Relaxed surfaces of MgGa2Se4 (R-3m)

Miller indices refer to the conventional cell with roughly a = 3.8 Å, c = 38.3 Å. A slab's termination, or an adsorbate's site, needn't be the most stable one. Unless it was free, the lattice is the bulk crystal's, which may come from another functional.

A (0001) slab (2 Ga, 1 Mg and 4 Se atoms), relaxed in r2SCAN+rVV10:
7
Lattice="3.8471 0 0 -1.9236 3.3317 0 0 0 23.857" pbc="T T F"
Se 0 0 7.107
Ga 1.924 1.111 8.202
Se 1.924 1.111 10.505
Mg 0 0 11.929
Se 0 2.221 13.352
Ga 0 2.221 15.655
Se 0 0 16.75

A (0001) slab (4 Ga, 2 Mg and 8 Se atoms), relaxed in r2SCAN+rVV10 with the first 8 atoms held:
14
Lattice="3.8471 0 0 -1.9236 3.3317 0 0 0 36.4903" pbc="T T F"
Mg 0 0 11.929
Se 0 2.221 13.323
Ga 0 2.221 15.619
Se 0 0 16.697
Se 0 2.221 19.793
Ga 0 0 20.871
Se 0 0 23.167
Mg 0 2.221 24.562
Se 0 0 7.099
Ga 1.924 1.111 8.194
Se 1.924 1.111 10.497
Se 1.924 1.111 25.993
Ga 1.924 1.111 28.296
Se 0 2.221 29.392
